Relaxed structures: FeGa on amorphous HfO2

The learned potential PET-MAD made the oxide and the electrode by melting and quenching. DFT then relaxed the atoms toward forces of 0.1 eV/Å.

A periodic stack of oxide and electrode (Fe40Ga39Hf42O84), relaxed in r2SCAN:
205
Lattice="10.5 0 0 0 10.5 0 0 0 26.5266" pbc="T T T"
Hf 4.489 10.291 0.029
O 7.871 5.397 0.214
Hf 1.192 1.6 0.3
Hf 7.535 1.183 0.36
Hf 10.318 8.874 0.625
O 9.425 2.271 0.826
O 8.716 10.096 1.253
O 0.953 10.413 1.337
O 6.398 2.67 1.41
O 6.949 7.645 1.356
O 6.194 10.489 1.561
O 1.327 8.047 1.737
O 3.79 9.538 1.735
O 9.843 4.877 1.81
O 5.894 5.162 1.85
O 2.104 5.467 1.876
O 9.401 7.504 1.975
O 1.177 2.517 2.178
Hf 7.929 5.904 2.182
Hf 0.616 6.454 2.749
Hf 7.783 8.925 2.683
Hf 9.707 3.021 2.807
Hf 2.116 9.526 2.993
Hf 5.82 3.623 3.138
O 3.316 0.996 3.156
Hf 5.043 0.016 3.262
O 7.935 4.163 3.337
O 7.334 6.896 3.839
Hf 2.17 2.398 3.943
O 3.907 3.553 3.889
O 8.812 1.668 4.021
O 6.007 1.724 4.078
O 6.453 9.415 4.122
O 1.1 0.435 4.189
O 1.371 7.772 4.245
O 0.417 3.519 4.342
O 3.697 9.165 4.31
O 9.84 6.049 4.372
O 8.995 9.075 4.358
O 6.171 4.418 5.043
Hf 9.872 0.299 5.221
Hf 7.998 5.533 5.228
O 3.878 5.921 5.608
Hf 7.252 2.207 5.656
Hf 3.677 7.822 5.828
O 2.368 3.109 5.929
Hf 4.207 4.025 5.912
Hf 0.115 7.416 5.864
Hf 7.328 8.84 5.966
O 7.752 0.354 6.141
O 8.629 3.766 6.089
O 8.45 7.146 6.34
Hf 0.264 3.555 6.415
O 5.498 8.281 6.411
O 10.272 1.668 6.555
O 10.345 9.316 6.578
O 5.581 2.66 6.761
O 0.424 5.601 6.81
O 2.007 7.63 6.919
Ga 1.546 6.254 8.293
Ga 0.137 9.773 8.471
Ga 5.516 3.4 8.646
Ga 8.015 9.07 8.959
Ga 1.082 3.051 9.073
Ga 2.179 0.637 9.273
Ga 6.412 7.113 9.324
Ga 3.32 4.494 9.352
Ga 7.687 4.828 9.414
Ga 9.017 0.978 9.564
Ga 9.996 7.459 9.573
Ga 4.583 9.084 9.77
Ga 4.881 1.17 9.973
Ga 2.05 8.664 10.041
Fe 7.088 2.423 10.268
Fe 9.3 3.292 10.383
Fe 1.692 6.284 10.71
Ga 4.218 6.541 10.809
Fe 2.931 2.364 10.93
Ga 6.966 10.36 10.917
Fe 9.568 5.56 11.118
Fe 0.474 1.591 11.161
Ga 5.161 3.806 11.539
Ga 1.021 3.915 11.485
Fe 8.245 8.226 11.499
Ga 7.019 6.154 11.68
Fe 2.332 0.084 11.834
Fe 9.805 10.097 11.815
Ga 0.251 7.858 12.039
Fe 5.689 8.218 12.001
Fe 8.625 1.595 12.15
Fe 7.542 3.91 12.351
Fe 3.159 4.878 12.438
Fe 6.116 1.73 12.452
Fe 2.878 8.03 12.469
Fe 4.645 10.309 12.458
Fe 0.889 5.758 12.957
Fe 3.603 2.296 13.235
Fe 9.743 3.542 13.28
Fe 9.007 6.223 13.306
Fe 7.283 10.17 13.323
Fe 5.152 5.944 13.393
Fe 1.111 1.511 13.469
Fe 9.196 8.689 13.791
Fe 1.017 9.531 13.789
Ga 6.999 7.711 13.99
Fe 5.552 3.587 14.131
Fe 1.682 3.847 14.121
Fe 3.11 10.457 14.331
Fe 9.543 0.545 14.391
Fe 2.893 6.473 14.375
Ga 4.585 8.437 14.367
Ga 7.751 2.229 14.499
Fe 0.58 7.326 14.616
Ga 5.373 0.959 14.724
Ga 7.598 4.898 14.83
Fe 10.186 5.122 15.245
Fe 3.657 4.406 15.279
Fe 0.081 2.589 15.517
Fe 2.73 2.196 15.607
Fe 8.687 7.098 15.662
Fe 1.152 0.382 15.828
Fe 7.753 9.727 15.762
Fe 10.153 9.048 16.095
Ga 2.208 8.583 16.204
Ga 5.541 5.327 16.363
Ga 6.292 7.718 16.739
Ga 1.598 4.276 16.786
Ga 4.833 2.733 16.862
Ga 8.86 3.619 16.999
Ga 3.175 6.398 17
Ga 9.441 0.764 17.064
Ga 0.352 6.704 17.135
Ga 5.521 10.03 17.113
Ga 3.248 0.299 17.188
Ga 7.068 1.669 17.168
Fe 7.727 5.787 17.455
Ga 1.239 1.93 17.927
Ga 8.745 8.216 17.874
O 6.885 5.452 19.126
O 8.527 8.626 19.774
Hf 6.816 7.314 19.896
O 4.903 7.521 20.095
O 7.206 2.036 20.225
O 3.263 2.074 20.242
O 10.269 0.046 20.349
Hf 1.86 0.529 20.386
O 9.296 4.096 20.39
O 10.483 6.72 20.419
O 6.393 10.138 20.377
Hf 7.328 4.053 20.521
O 1.802 8.914 20.57
O 3.826 10.354 20.645
Hf 8.242 0.331 20.75
Hf 5.312 1.267 21.008
Hf 10.32 8.56 21.014
O 5.287 3.524 21.106
Hf 0.374 4.952 21.107
O 2.494 5.245 21.273
Hf 3.78 8.534 21.279
O 7.152 6.181 21.501
Hf 3.358 3.406 21.642
O 1.155 2.991 21.738
O 8.351 9.388 22.239
O 9.067 1.493 22.411
O 1.518 0.384 22.467
O 7.587 3.927 22.559
O 6.545 1.013 22.69
O 4.054 1.823 22.837
O 5.034 9.147 22.846
O 0.509 5.688 23.031
O 4.613 6.202 22.962
O 2.75 7.969 23.04
O 0.155 8.418 23.017
Hf 0.291 1.915 23.166
Hf 2.568 5.861 23.241
Hf 6.574 5.565 23.324
Hf 6.961 9.694 23.584
Hf 7.686 2.392 23.818
O 2.893 3.94 23.767
O 6.727 7.643 23.85
Hf 1.621 9.537 24.045
O 9.669 3.131 24.342
O 5.796 3.663 24.326
O 8.388 5.873 24.409
Hf 10.065 7 24.412
Hf 4.545 7.789 24.384
Hf 4.143 2.526 24.718
O 0.727 0.759 24.931
O 7.893 0.508 24.96
O 3.373 9.407 25.112
O 2.972 6.465 25.184
O 5.662 6.056 25.427
O 0.838 8.415 25.481
O 8.904 8.257 25.627
O 5.572 1.335 25.725
O 5.825 8.949 25.663
O 7.668 3.077 25.798
O 0.279 5.823 25.876
Hf 7.202 7.286 25.927
Hf 9.532 4.138 26.114
O 3.08 1.352 26.218
O 1.084 3.514 26.18
O 3.997 3.948 26.371
Hf 6.034 4.236 26.509
Hf 2.292 5.097 26.521

A periodic stack of oxide and electrode (Fe40Ga39Hf42O84), relaxed in r2SCAN:
205
Lattice="10.5 0 0 0 10.5 0 0 0 26.5003" pbc="T T T"
O 6.984 1.011 0.01
Hf 2.812 7.607 0.007
O 9.712 0.185 0.071
O 8.743 3.25 0.064
Hf 2.749 1.967 0.271
Hf 6.076 7.013 0.501
Hf 6.652 2.917 0.637
O 1.646 5.977 0.602
Hf 5.403 10.434 0.643
O 4.25 6.218 0.886
O 1.331 8.603 0.955
O 4.264 8.699 1.007
O 6.887 8.881 1.016
O 9.659 5.538 1.178
O 4.814 1.964 1.319
O 9.433 8.385 1.369
O 2.163 0.629 1.708
Hf 0.108 3.81 1.757
Hf 0.13 10.16 1.782
O 2.095 3.222 2.039
Hf 3.743 4.587 2.036
Hf 0.404 7.006 2.048
O 7.181 6.446 2.101
O 10.312 1.833 2.213
O 5.696 4.164 2.187
O 7.307 2.308 2.536
O 5.431 10.472 2.664
Hf 7.836 8.379 2.869
O 8.814 10.295 2.871
O 2.29 7.681 3.127
O 0.781 5.239 3.221
Hf 3.941 9.075 3.215
Hf 2.055 1.633 3.508
Hf 5.545 1.872 3.533
Hf 7.202 4.849 3.521
O 5.574 8.032 3.524
O 9.035 3.863 3.644
O 9.465 7.358 3.688
Hf 8.875 1.597 3.8
O 3.737 2.922 3.788
O 3.664 5.497 3.751
O 0.915 10.308 3.798
O 3.625 0.445 4.304
O 0.643 2.499 4.641
O 5.995 3.775 4.724
O 7.023 1.164 4.824
O 7.201 6.3 4.838
O 7.615 8.834 4.853
Hf 0.278 4.421 4.998
Hf 2.578 6.817 4.977
O 3.692 8.498 5.221
Hf 4.131 4.141 5.504
O 9.394 0.693 5.552
O 0.822 7.721 5.592
Hf 5.717 7.699 5.583
O 2.093 4.865 5.709
Hf 0.469 9.747 5.714
Hf 8.928 7.23 5.774
O 4.456 6.148 6.04
O 9.581 5.415 6.157
O 4.153 2.252 6.337
O 5.635 9.77 6.305
Hf 7.689 10.267 6.282
Hf 3.897 0.331 6.391
O 1.971 10.492 6.649
O 9.349 9.013 6.754
O 7.158 7.609 7.058
Ga 6.654 7.736 8.918
Ga 4.03 4.173 9.121
Ga 7.528 0.994 9.157
Ga 1.663 3.572 9.32
Ga 5.454 10.067 9.46
Ga 6.552 5.062 9.617
Ga 2.99 9.969 9.568
Ga 8.425 3.394 9.928
Ga 10.339 5.32 9.853
Ga 4.511 6.706 9.998
Ga 1.289 1.175 10.11
Ga 2.225 7.618 10.114
Ga 8.641 7.088 10.25
Ga 5.407 2.34 10.356
Fe 9.374 1.149 10.824
Fe 7.613 9.361 10.815
Ga 10.305 9.459 10.751
Fe 0.08 3.167 11.314
Fe 2.027 5.254 11.349
Fe 0.322 7.247 11.544
Fe 4.743 4.613 11.57
Fe 4.589 8.865 11.639
Fe 2.744 2.969 11.689
Fe 5.988 0.34 11.886
Fe 7.568 2.066 12.036
Fe 6.346 6.799 11.98
Ga 3.337 0.576 12.071
Fe 7.228 4.512 12.073
Fe 2.143 8.83 12.394
Fe 3.97 6.681 12.624
Fe 8.518 7.751 12.629
Ga 9.69 5.267 12.704
Fe 0.855 1.083 12.781
Fe 8.663 10.356 12.815
Fe 5.153 2.619 12.884
Fe 1.661 6.526 13.395
Fe 6.425 8.95 13.393
Fe 9.45 2.411 13.492
Fe 1.103 3.784 13.521
Fe 3.338 4.479 13.666
Ga 0.073 8.799 13.708
Fe 5.607 5.15 13.9
Fe 2.907 2.106 14.127
Ga 3.955 8.577 14.126
Fe 7.712 6.17 14.203
Ga 4.905 0.508 14.273
Ga 7.229 3.298 14.323
Fe 2.103 10.245 14.543
Fe 7.359 0.805 14.591
Fe 10.031 6.689 14.865
Fe 8.231 8.716 14.986
Fe 9.728 0.165 15.061
Ga 9.574 4.369 15.233
Fe 3.799 6.295 15.246
Ga 0.791 1.958 15.291
Fe 4.897 3.115 15.265
Fe 5.903 7.465 15.388
Fe 1.834 7.919 15.37
Ga 1.542 5.395 15.636
Fe 8.896 2.194 16.119
Fe 2.652 3.367 16.294
Ga 6.04 5.137 16.433
Ga 6.207 9.738 16.447
Ga 3.477 1.065 16.483
Fe 10.193 8.47 16.53
Fe 3.818 8.904 16.61
Ga 8.164 6.719 16.667
Ga 6.701 1.665 17.076
Ga 1.607 9.87 17.203
Ga 0.306 3.206 17.538
Ga 9.859 0.461 17.607
Ga 8.059 3.995 17.646
Fe 2.146 7.349 17.618
Ga 10.465 6.102 17.713
Ga 4.596 6.885 17.681
Ga 4.743 3.238 17.769
Ga 8.117 9.117 18.015
Ga 2.84 5.01 18.33
Ga 4.275 9.913 18.681
O 7.747 4.362 19.492
O 3.277 0.78 19.685
O 7.631 8.129 19.749
Hf 1.851 2.225 19.898
Hf 8.662 6.373 19.987
O 5.418 9.945 20.194
O 2.236 4.243 20.3
O 0.137 1.844 20.674
O 10.186 7.487 20.8
O 5.091 2.895 21.124
O 9.917 5.095 21.136
Hf 6.838 3.905 21.189
Hf 1.246 6.112 21.179
O 7.21 5.86 21.399
Hf 6.95 9.178 21.372
Hf 4.443 0.824 21.459
O 8.887 10.053 21.568
O 2.708 2.133 21.769
O 3.31 6.128 21.762
Hf 3.517 4.042 22.036
O 8.321 2.977 22.103
Hf 9.651 1.255 22.25
O 6.447 0.475 22.277
O 3.335 9.679 22.305
O 5.479 7.969 22.39
O 1.437 7.669 22.554
Hf 10.132 8.702 22.638
O 8.102 7.946 22.676
O 5.437 4.769 22.927
O 1.278 4.874 22.858
O 0.634 -0.001 22.974
Hf 9.718 4.398 22.989
Hf 3.457 7.759 23.027
Hf 6.749 6.634 23.285
O 4.4 1.159 23.518
O 10.423 2.671 23.687
O 8.023 5.098 23.929
Hf 2.688 0.186 24.034
O 3.246 3.769 24.003
O 8.501 1.012 24.239
Hf 6.387 0.966 24.274
O 9.727 8.669 24.576
O 10.309 5.298 24.84
O 2.911 6.368 24.769
O 2.931 8.845 24.79
Hf 4.932 4.577 24.932
O 5.45 6.623 24.913
O 6.473 9.611 25.029
O 5.97 2.855 25.098
Hf 1.757 4.788 25.061
O 1.475 1.168 25.368
Hf 9.959 1.857 25.495
O 7.843 7.189 25.793
O 3.927 0.583 25.867
Hf 8.62 5.35 25.932
Hf 8.382 9.227 25.868
O 0.852 3.301 26.377
O 3.504 3.913 26.406
O 6.597 4.917 26.403

A periodic stack of oxide and electrode (Fe40Ga39Hf42O84), relaxed in r2SCAN:
205
Lattice="10.5 0 0 0 10.5 0 0 0 26.6569" pbc="T T T"
Hf 0.954 4.413 0.037
O 0.702 9.339 0.15
Hf 1.181 0.807 0.262
O 6.888 5.967 0.284
Hf 4.767 5.916 0.416
O 9.422 7.566 0.426
O 7.427 9.341 0.427
O 9.405 0.735 0.49
O 3.186 7.576 0.513
Hf 7.839 4.187 0.75
Hf 3.867 3.028 0.905
Hf 1.085 7.471 0.904
O 5.525 1.54 1.01
Hf 7.597 7.574 1.277
O 1.965 3.44 1.627
O 2.522 10.171 1.643
O 9.745 3.567 1.692
O 0.775 5.689 1.795
Hf 4.158 9.054 1.832
O 5.576 7.488 1.997
O 4.408 4.827 2.052
O 0.78 1.258 2.247
O 7.499 2.855 2.332
Hf 9.235 1.472 2.388
O 7.456 5.547 2.705
O 0.62 8.247 2.81
O 7.619 0.35 2.898
O 4.045 2.449 2.908
Hf 5.955 1.623 3.031
O 4.941 10.323 3.126
Hf 0.699 4.002 3.22
O 8.178 8.015 3.21
Hf 1.369 10.126 3.352
O 3.264 8.417 3.693
O 9.911 10.466 3.867
Hf 4.027 4.229 3.966
Hf 6.396 6.892 4.041
O 9.508 2.726 4.081
O 2.253 5.197 4.139
Hf 9.938 7.269 4.117
Hf 8.005 4.165 4.199
O 9.844 5.284 4.168
O 6.031 3.412 4.33
O 4.68 6.078 4.65
Hf 8.015 9.916 4.709
O 2.576 0.286 4.809
O 6.245 8.683 4.906
O 6.318 0.824 5.032
O 1.222 2.817 5.029
Hf 2.863 6.999 5.184
Hf 4.518 9.899 5.151
O 7.402 5.834 5.389
O 0.957 7.54 5.428
O 9.102 8.364 5.605
O 4.002 3.235 5.758
O 7.933 3.139 6.02
Hf 9.861 2.265 6.122
O 8.761 0.536 6.242
Hf 2.531 1.836 6.217
Hf 5.878 2.432 6.251
O 3.606 8.523 6.36
O 4.382 0.867 6.564
Ga 10.435 8.279 7.022
O 0.825 1.159 7.089
Ga 7.278 5.876 7.433
Ga 2.414 5.827 8.011
Ga 8.247 0.048 8.075
Ga 0.056 4.227 8.227
Ga 3.01 8.726 8.287
Ga 6.334 8.928 8.307
Ga 5.666 4.234 8.542
Ga 3.101 3.291 8.607
Ga 9.125 6.829 8.828
Ga 0.753 0.342 8.89
Ga 4.963 6.747 8.883
Ga 6.839 1.962 8.972
Ga 4.673 0.501 9.175
Fe 0.698 8.244 9.274
Ga 9.288 2.011 9.742
Fe 0.767 5.886 10.078
Fe 9.155 9.478 10.146
Fe 2.847 7.189 10.225
Fe 2.828 1.603 10.334
Fe 3.887 4.85 10.33
Fe 4.675 8.873 10.384
Ga 9.043 4.698 10.522
Ga 7.037 7.837 10.61
Fe 5.136 2.621 10.682
Fe 2.157 9.715 10.694
Ga 1.454 3.677 10.851
Ga 6.58 5.097 10.93
Fe 6.736 0.07 10.981
Fe 0.633 1.33 11.246
Fe 9.35 7.257 11.277
Fe 7.511 2.836 11.397
Fe 4.883 6.776 11.621
Fe 4.439 0.411 11.87
Fe 1.151 7.501 11.953
Fe 8.723 0.831 12.189
Fe 3.423 2.904 12.297
Fe 9.75 3.081 12.304
Fe 2.666 5.557 12.311
Ga 0.076 9.656 12.266
Fe 8.095 8.964 12.54
Fe 3.181 8.559 12.684
Fe 5.157 4.563 12.835
Ga 10.469 5.419 12.84
Ga 5.619 8.817 12.844
Fe 2.275 0.656 12.93
Fe 5.952 2.148 13.123
Fe 7.064 6.676 13.098
Fe 7.79 4.288 13.359
Fe 1.396 3.34 13.49
Fe 9.764 7.638 13.692
Fe 0.135 1.33 13.791
Fe 6.909 0.002 13.969
Fe 4.463 6.773 13.964
Fe 4.327 0.092 14.266
Fe 1.783 6.878 14.306
Fe 8.278 2.012 14.413
Fe 1.17 9.329 14.463
Fe 9.267 9.997 14.494
Fe 3.776 2.392 14.639
Ga 3.178 4.722 14.646
Fe 9.898 3.765 14.923
Fe 7.736 8.145 15.098
Ga 5.762 3.977 15.195
Ga 8.768 5.916 15.538
Ga 3.267 8.633 15.465
Ga 2.263 0.695 15.696
Ga 5.856 1.498 15.767
Ga 5.645 9.061 15.914
Ga 6.225 6.363 16.096
Ga 10.126 8.208 16.141
Ga 10.13 1.313 16.226
Ga 1.636 3.077 16.157
Ga 0.853 5.515 16.402
Ga 7.913 3.596 16.54
Ga 7.823 10.416 16.512
Ga 3.645 6.28 16.647
Ga 1.757 7.977 17.482
Ga 8.052 1.748 18.288
O 1.247 0.32 19.608
O 3.665 5.361 19.737
O 4.22 1.692 19.907
O 0.557 6.679 19.929
O 9.388 8.821 20.046
Hf 1.793 5.105 20.053
Hf 0.959 8.937 20.087
O 7.749 1.36 20.165
O 1.516 3.16 20.54
Hf 2.475 1.341 20.778
O 6.285 3.902 20.789
Hf 5.282 5.815 20.761
O 5.088 7.842 20.775
Hf 5.861 1.852 21.053
O 9.732 4.61 21.154
Hf 9.472 6.872 21.321
Hf 8.385 10.035 21.27
O 7.351 6.116 21.446
O 6.283 10.33 21.445
O 2.51 9.652 21.487
Hf 4.588 9.377 21.858
O 0.475 8.073 21.977
Hf 7.932 4.204 22.138
O 2.012 5.239 22.051
O 9.987 0.039 22.282
O 4.202 1.053 22.318
O 8.004 8.329 22.297
Hf 0.686 3.669 22.532
O 4.724 5.875 22.599
O 1.755 1.901 22.789
O 6.805 2.535 22.847
O 9.379 5.96 23.149
O 9.398 3.043 23.33
Hf 6.703 7.088 23.372
Hf 0.9 9.505 23.351
O 5.235 8.631 23.599
O 7.002 4.989 23.843
Hf 3.054 5.493 23.928
O 4.087 3.558 23.982
O 2.48 7.448 23.989
Hf 3.329 1.602 24.117
O 1.359 4.338 24.316
O 2.78 10.077 24.328
O 10.226 8.372 24.501
Hf 6.002 3.35 24.56
O 5.283 1.371 24.829
O 8.001 0.265 24.93
O 0.169 0.36 24.904
Hf 9.299 1.911 24.984
Hf 9.524 6.48 25.021
O 7.778 7.554 24.957
O 4.724 6.56 25.116
Hf 3.799 8.418 25.093
O 7.598 2.665 25.935
O 0.895 6.359 25.907
Hf 9.258 9.453 25.94
O 0.355 2.561 26.084
O 9.302 4.789 26.131
Hf 6.343 0.43 26.224
O 2.899 1.742 26.205
O 3.069 4.767 26.349
O 5.505 3.972 26.526
O 4.843 9.554 26.54

A periodic stack of oxide and electrode (Fe40Ga39Hf42O84), relaxed in r2SCAN:
205
Lattice="10.5 0 0 0 10.5 0 0 0 26.5526" pbc="T T T"
Hf 5.817 1.39 0.03
Hf 3.353 8.881 0.047
Hf 8.491 4.229 0.203
Hf 8.457 9.141 0.205
Hf 5.858 6.451 0.422
O 2.139 0.071 0.535
O 9.948 7.78 0.582
O 4.623 10.394 0.865
O 2.152 5.297 1.046
O 7.265 0.31 1.118
O 10.262 4.807 1.144
O 6.951 8.165 1.145
O 2.648 2.816 1.335
O 1.93 7.812 1.295
O 7.484 5.551 1.452
O 4.433 7.938 1.644
O 0.192 2.024 1.663
O 8.127 2.954 1.709
O 4.682 5.396 1.707
O 5.125 2.288 1.76
O 9.662 9.983 1.79
Hf 3.089 0.859 2.207
Hf 1.081 3.789 2.306
Hf 8.786 1.221 2.415
Hf 5.967 9.473 2.43
Hf 3.147 6.61 2.552
Hf 0.311 8.436 2.552
Hf 4.778 3.798 2.99
O 1.738 10.015 2.968
O 9.197 7.232 3.32
O 2.86 4.495 3.429
Hf 8.156 5.506 3.401
O 4.407 10.381 3.449
O 7.364 0.171 3.558
O 1.357 6.82 3.577
O 2.239 1.932 3.821
O 6.162 4.999 3.847
O 9.608 4.146 3.857
O 5.979 8.387 4.111
O 9.56 1.34 4.395
O 3.771 7.083 4.477
O 10.41 9.204 4.474
Hf 1.206 0.24 4.799
O 4.774 2.888 4.787
O 7.689 6.383 5.236
Hf 4.632 9.404 5.31
Hf 9.198 7.787 5.382
Hf 7.788 0.446 5.466
Hf 2.776 3.173 5.509
O 1.09 4.392 5.515
Hf 5.516 6.218 5.515
Hf 1.942 6.257 5.493
Hf 9.916 3.112 5.603
O 2.713 9.865 5.666
O 5.811 0.451 5.908
O 7.805 2.45 5.986
O 3.596 5.048 5.96
O 0.992 1.921 6.056
O 0.214 6.961 6.205
O 8.403 9.326 6.318
Hf 5.811 2.69 6.582
O 5.28 7.907 6.698
O 6.058 4.699 6.789
O 3.768 2.225 7.004
Ga 9.635 4.279 8.237
Ga 2.537 7.192 8.249
Ga 6.994 0.43 8.709
Ga 3.301 1.394 8.656
Ga 5.529 8.161 8.656
Ga 6.085 5.009 8.8
Ga 1.413 3.215 9.293
Ga 3.558 4.972 9.299
Ga 9.143 2.087 9.452
Ga 0.656 5.998 9.534
Ga 2.986 9.429 9.544
Ga 5.819 2.64 9.553
Ga 0.884 0.631 9.711
Ga 8.396 5.945 9.702
Fe 9.098 10.181 10.154
Fe 4.943 0.449 10.341
Fe 6.862 9.227 10.495
Fe 6.144 6.773 10.667
Fe 3.521 2.564 10.827
Fe 7.639 3.769 10.91
Fe 2.949 6.892 10.922
Ga 0.684 8.735 10.889
Fe 10.073 4.08 11.021
Fe 7.376 1.29 11.109
Fe 8.834 7.917 11.078
Fe 2.069 4.53 11.319
Fe 4.543 8.699 11.38
Fe 4.52 4.768 11.642
Fe 9.531 1.743 11.962
Fe 0.677 6.41 12.002
Ga 1.409 2.165 12.089
Fe 5.58 2.457 12.251
Fe 3.372 0.439 12.467
Fe 8.582 9.971 12.525
Fe 5.962 10.46 12.496
Ga 8.909 5.898 12.633
Fe 6.878 8.011 12.724
Ga 6.54 5.197 12.947
Fe 4.674 6.811 12.88
Fe 2.285 8.202 12.969
Fe 3.442 3.229 13.231
Fe 8.381 3.566 13.259
Fe 0.347 4.088 13.264
Fe 9.998 8.14 13.307
Fe 2.568 5.683 13.369
Ga 0.769 10.276 13.361
Fe 4.63 8.983 13.792
Ga 7.599 1.349 13.891
Fe 10.125 1.854 14.322
Fe 4.808 0.938 14.49
Fe 2.198 1.6 14.49
Fe 6.109 3.215 14.5
Fe 0.455 6.246 14.536
Fe 6.872 9.601 14.634
Fe 4.645 5.187 14.726
Fe 2.721 9.77 14.939
Fe 9.242 10.053 14.988
Fe 3.348 7.307 15.115
Ga 1.744 4.087 15.252
Ga 5.889 7.319 15.289
Ga 8.7 7.532 15.381
Fe 0.704 8.449 15.457
Ga 3.985 2.952 15.671
Ga 9.507 3.933 15.665
Ga 7.325 5.207 15.781
Fe 4.913 9.471 16.226
Ga 0.809 0.514 16.331
Ga 6.3 1.177 16.588
Ga 8.872 1.54 16.794
Ga 3.283 5.634 17.032
Ga 3.313 0.755 17.076
Ga 2.737 8.472 17.182
Ga 7.134 9.176 17.197
Ga 5.886 3.795 17.304
Ga 9.59 9.279 17.402
Ga 0.766 4.426 17.632
Ga 0.542 6.931 17.623
Ga 3.193 3.209 18.186
Ga 0.115 2.219 18.706
Hf 1.085 9.347 19.464
O 0.515 7.443 19.675
O 1.254 1.006 19.948
O 3.576 3.036 20.176
O 2.973 9.314 20.226
O 5.004 0.288 20.255
O 9.923 2.616 20.511
O 8.652 5.511 20.528
O 6.857 8.281 20.475
Hf 3.169 1.021 20.679
O 4.964 6.446 20.745
O 6.68 3.398 20.813
O 10.107 9.82 20.827
O 7.836 0.832 20.856
Hf 4.863 8.801 20.965
Hf 3.754 4.832 21.178
O 1.954 5.461 21.309
Hf 6.96 6.446 21.316
Hf 0.18 6.448 21.394
Hf 6.134 1.582 21.474
Hf 8.537 3.751 21.47
Hf 8.235 9.511 21.551
Hf 0.065 1.162 21.854
O 8.779 7.455 22.213
O 2.018 0.162 22.282
O 4.161 1.553 22.393
O 6.215 9.908 22.368
O 0.914 7.767 22.633
O 10.029 4.991 22.703
O 3.992 8.494 22.732
O 1.45 2.545 22.851
O 4.481 4.388 22.923
O 7.373 4.965 22.932
O 9.381 2.538 23.02
O 9.066 0.058 23.104
O 6.393 7.28 23.129
O 6.727 2.303 23.306
Hf 2.136 8.938 23.55
Hf 2.898 1.372 23.981
Hf 0.39 3.802 24.079
Hf 8.299 6.549 24.053
Hf 5.709 8.967 24.145
Hf 5.92 4.049 24.262
Hf 8.278 1.437 24.421
O 1.256 0.136 24.592
O 3.788 10.026 24.724
O 7.86 8.246 25.022
O 6.604 0.16 25.078
O 1.756 5.017 25.067
O 4.393 2.405 25.273
O 9.729 5.666 25.261
O 1.99 7.883 25.321
O 1.804 2.526 25.381
O 9.709 2.836 25.498
O 7.127 5.473 25.466
O 4.738 4.992 25.727
O 4.962 7.851 25.695
O 7.092 2.842 25.771
O 9.301 0.308 25.851
Hf 3.099 3.972 26.213
Hf 0.596 1.113 26.305
Hf 0.835 6.431 26.398
